Relaxed structures: Fm-3m Ag(111) on R-3m NaLuS2(10-14)

17 cells of Ag(111) on 4 of NaLuS2(10-14), with [2-31] along [1-210]; the film is strained by +2.1% and −2.3% in the plane and +0.2% along its normal. The learned potential PET-MAD placed the film on the substrate, for up to three pairs of terminations. DFT then relaxed up to 6 Å on each side of the interface, with the rest of the substrate held and the rest of the film rigid, and the same atoms of each slab alone.

The interface (Ag85Lu28Na28S56), relaxed in r2SCAN+rVV10:
197
Lattice="7.7297 0 0 0 15.8331 0 0 0 43.2" pbc="T T F"
S 1.936 6.633 7.143
S 5.801 6.633 7.143
S 1.936 14.55 7.143
S 5.801 14.55 7.143
Na 0.004 4.527 7.26
Na 3.869 4.527 7.26
Na 0.004 12.443 7.26
Na 3.869 12.443 7.26
S 1.935 2.329 7.371
S 5.8 2.329 7.371
S 1.935 10.246 7.371
S 5.8 10.246 7.371
Lu 0.002 0.44 7.471
Lu 3.867 0.44 7.471
Lu 0.002 8.357 7.471
Lu 3.867 8.357 7.471
S 0.001 0.579 10.041
S 3.866 0.579 10.041
Lu 1.933 2.466 10.044
Lu 5.798 2.466 10.044
Na 1.932 6.378 10.024
Na 5.797 6.378 10.024
S 0.001 8.496 10.041
S 3.866 8.496 10.041
Lu 1.933 10.383 10.044
Lu 5.798 10.383 10.044
Na 1.932 14.295 10.024
Na 5.797 14.295 10.024
S 0.001 4.301 10.14
S 3.865 4.301 10.14
S 0.001 12.217 10.14
S 3.865 12.217 10.14
S 1.932 2.478 12.739
S 5.797 2.478 12.739
S 1.932 10.394 12.739
S 5.797 10.394 12.739
Na 0 0.369 12.827
Na 3.865 0.369 12.827
Lu 0 4.328 12.827
Lu 3.865 4.328 12.827
Na 0 8.286 12.827
Na 3.865 8.286 12.827
Lu 0 12.244 12.827
Lu 3.865 12.244 12.827
S 1.932 6.177 12.915
S 5.797 6.177 12.915
S 1.932 14.094 12.915
S 5.797 14.094 12.915
S 0 4.365 15.503
S 3.865 4.365 15.503
S 0 12.281 15.503
S 3.865 12.281 15.503
Na 1.932 2.256 15.591
Na 5.797 2.256 15.591
Lu 1.932 6.214 15.591
Lu 5.797 6.214 15.591
Na 1.932 10.173 15.591
Na 5.797 10.173 15.591
Lu 1.932 14.131 15.591
Lu 5.797 14.131 15.591
S 0 0.148 15.68
S 3.865 0.148 15.68
S 0 8.064 15.68
S 3.865 8.064 15.68
S 1.932 6.252 18.268
S 5.797 6.252 18.268
S 1.932 14.168 18.268
S 5.797 14.168 18.268
Lu 0 0.185 18.356
Lu 3.865 0.185 18.356
S 1.932 2.034 18.444
S 5.797 2.034 18.444
Na 0 4.143 18.356
Na 3.865 4.143 18.356
Lu 0 8.101 18.356
Lu 3.865 8.101 18.356
S 1.932 9.951 18.444
S 5.797 9.951 18.444
Na 0 12.06 18.356
Na 3.865 12.06 18.356
S 0 0.224 21.019
S 3.869 0.225 21.019
S 3.863 8.136 21.026
S 7.728 8.137 21.027
Lu 1.937 2.066 21.119
Lu 5.802 2.068 21.118
Na 5.798 6.028 21.142
Lu 1.928 9.985 21.123
Lu 5.795 9.984 21.118
Na 1.93 13.945 21.102
S 0.006 3.922 21.207
S 3.868 3.919 21.221
Na 1.937 6.033 21.153
S 3.865 11.833 21.188
S 7.722 11.832 21.214
Na 5.796 13.947 21.15
S 1.935 2.109 23.777
S 5.809 2.105 23.778
Lu 0.005 3.969 23.845
S 1.933 10.035 23.788
S 5.785 10.039 23.774
Lu 3.853 11.91 23.821
Na 0.011 15.809 23.843
Na 3.847 15.802 23.842
Lu 3.87 3.968 23.869
Na 3.877 7.887 23.86
Na 7.725 7.899 23.86
Lu 0.003 11.899 23.867
S 1.928 13.707 23.901
S 5.808 5.765 24.034
S 1.94 5.775 24.061
S 5.787 13.693 24.051
Ag 5.275 10.253 26.546
Ag 2.081 13.973 26.534
Ag 1.635 0.947 26.625
Ag 6.629 1.882 26.576
Ag 6.165 4.675 26.605
Ag 0.737 6.529 26.648
Ag 4.838 13.058 26.619
Ag 3.889 2.806 26.746
Ag 1.152 3.72 26.722
Ag 3.432 5.589 26.672
Ag 5.729 7.468 26.661
Ag 0.274 9.339 26.707
Ag 2.559 11.183 26.653
Ag 7.077 14.911 26.724
Ag 4.356 0.031 26.804
Ag 3.001 8.402 26.767
Ag 7.562 12.101 26.828
Ag 5.996 0.365 29.03
Ag 3.227 1.275 29.049
Ag 0.508 2.182 29.009
Ag 5.539 3.143 29.009
Ag 2.786 4.076 29.035
Ag 0.045 4.998 28.999
Ag 5.054 5.928 29.005
Ag 2.329 6.857 29.029
Ag 7.347 7.774 28.992
Ag 4.633 8.729 29.008
Ag 1.882 9.674 29.049
Ag 6.867 10.564 29.042
Ag 4.181 11.506 28.958
Ag 1.463 12.466 29.032
Ag 6.413 13.393 29.05
Ag 3.691 14.28 28.995
Ag 0.999 15.227 28.974
Ag 7.596 0.676 31.351
Ag 4.867 1.607 31.351
Ag 2.139 2.538 31.351
Ag 7.141 3.47 31.351
Ag 4.413 4.401 31.351
Ag 1.685 5.332 31.351
Ag 6.686 6.264 31.351
Ag 3.958 7.195 31.351
Ag 1.23 8.126 31.351
Ag 6.232 9.058 31.351
Ag 3.503 9.989 31.351
Ag 0.775 10.921 31.351
Ag 5.777 11.852 31.351
Ag 3.049 12.783 31.351
Ag 0.321 13.715 31.351
Ag 5.322 14.646 31.351
Ag 2.594 15.577 31.351
Ag 4.216 0.077 33.695
Ag 1.488 1.009 33.695
Ag 6.489 1.94 33.695
Ag 3.761 2.871 33.695
Ag 1.033 3.803 33.695
Ag 6.035 4.734 33.695
Ag 3.307 5.666 33.695
Ag 0.579 6.597 33.695
Ag 5.58 7.528 33.695
Ag 2.852 8.46 33.695
Ag 0.124 9.391 33.695
Ag 5.125 10.322 33.695
Ag 2.397 11.254 33.695
Ag 7.399 12.185 33.695
Ag 4.671 13.116 33.695
Ag 1.943 14.048 33.695
Ag 6.944 14.979 33.695
Ag 5.84 0.404 36.061
Ag 3.112 1.336 36.061
Ag 0.384 2.267 36.061
Ag 5.385 3.198 36.061
Ag 2.657 4.13 36.061
Ag 7.659 5.061 36.061
Ag 4.93 5.993 36.061
Ag 2.202 6.924 36.061
Ag 7.204 7.855 36.061
Ag 4.476 8.787 36.061
Ag 1.748 9.718 36.061
Ag 6.749 10.649 36.061
Ag 4.021 11.581 36.061
Ag 1.293 12.512 36.061
Ag 6.294 13.443 36.061
Ag 3.566 14.375 36.061
Ag 0.838 15.306 36.061

The strained slab of Fm-3m Ag(111) alone (Ag85), relaxed in r2SCAN+rVV10:
85
Lattice="7.7297 0 0 0 15.8331 0 0 0 23.04" pbc="T T F"
Ag 4.353 0.01 6.811
Ag 1.624 0.941 6.811
Ag 6.626 1.873 6.81
Ag 3.897 2.805 6.81
Ag 1.17 3.736 6.811
Ag 6.171 4.668 6.81
Ag 3.443 5.6 6.812
Ag 0.713 6.531 6.81
Ag 5.716 7.462 6.811
Ag 2.987 8.392 6.812
Ag 0.26 9.325 6.812
Ag 5.262 10.255 6.811
Ag 2.534 11.187 6.811
Ag 7.536 12.117 6.811
Ag 4.808 13.049 6.811
Ag 2.08 13.981 6.811
Ag 7.08 14.912 6.81
Ag 5.978 0.339 9.174
Ag 3.251 1.27 9.174
Ag 0.522 2.201 9.173
Ag 5.524 3.133 9.175
Ag 2.796 4.065 9.174
Ag 0.068 4.997 9.174
Ag 5.069 5.927 9.175
Ag 2.341 6.859 9.174
Ag 7.341 7.79 9.174
Ag 4.613 8.722 9.174
Ag 1.885 9.652 9.174
Ag 6.888 10.584 9.176
Ag 4.16 11.515 9.174
Ag 1.431 12.447 9.174
Ag 6.433 13.378 9.175
Ag 3.704 14.309 9.174
Ag 0.977 15.242 9.174
Ag 7.595 0.676 11.52
Ag 4.867 1.607 11.52
Ag 2.139 2.539 11.52
Ag 7.141 3.47 11.52
Ag 4.412 4.401 11.52
Ag 1.684 5.333 11.52
Ag 6.686 6.264 11.52
Ag 3.958 7.195 11.52
Ag 1.23 8.127 11.52
Ag 6.231 9.058 11.52
Ag 3.503 9.989 11.52
Ag 0.775 10.921 11.52
Ag 5.777 11.852 11.52
Ag 3.048 12.783 11.52
Ag 0.32 13.715 11.52
Ag 5.322 14.646 11.52
Ag 2.594 15.578 11.52
Ag 4.216 0.078 13.864
Ag 1.487 1.009 13.864
Ag 6.489 1.94 13.864
Ag 3.761 2.872 13.864
Ag 1.033 3.803 13.864
Ag 6.034 4.734 13.864
Ag 3.306 5.666 13.864
Ag 0.578 6.597 13.864
Ag 5.58 7.528 13.864
Ag 2.852 8.46 13.864
Ag 0.123 9.391 13.864
Ag 5.125 10.323 13.864
Ag 2.397 11.254 13.864
Ag 7.398 12.185 13.864
Ag 4.67 13.117 13.864
Ag 1.942 14.048 13.864
Ag 6.944 14.979 13.864
Ag 5.839 0.405 16.23
Ag 3.111 1.336 16.23
Ag 0.383 2.267 16.23
Ag 5.385 3.199 16.23
Ag 2.656 4.13 16.23
Ag 7.658 5.061 16.23
Ag 4.93 5.993 16.23
Ag 2.202 6.924 16.23
Ag 7.203 7.855 16.23
Ag 4.475 8.787 16.23
Ag 1.747 9.718 16.23
Ag 6.749 10.649 16.23
Ag 4.021 11.581 16.23
Ag 1.293 12.512 16.23
Ag 6.294 13.444 16.23
Ag 3.566 14.375 16.23
Ag 0.838 15.306 16.23
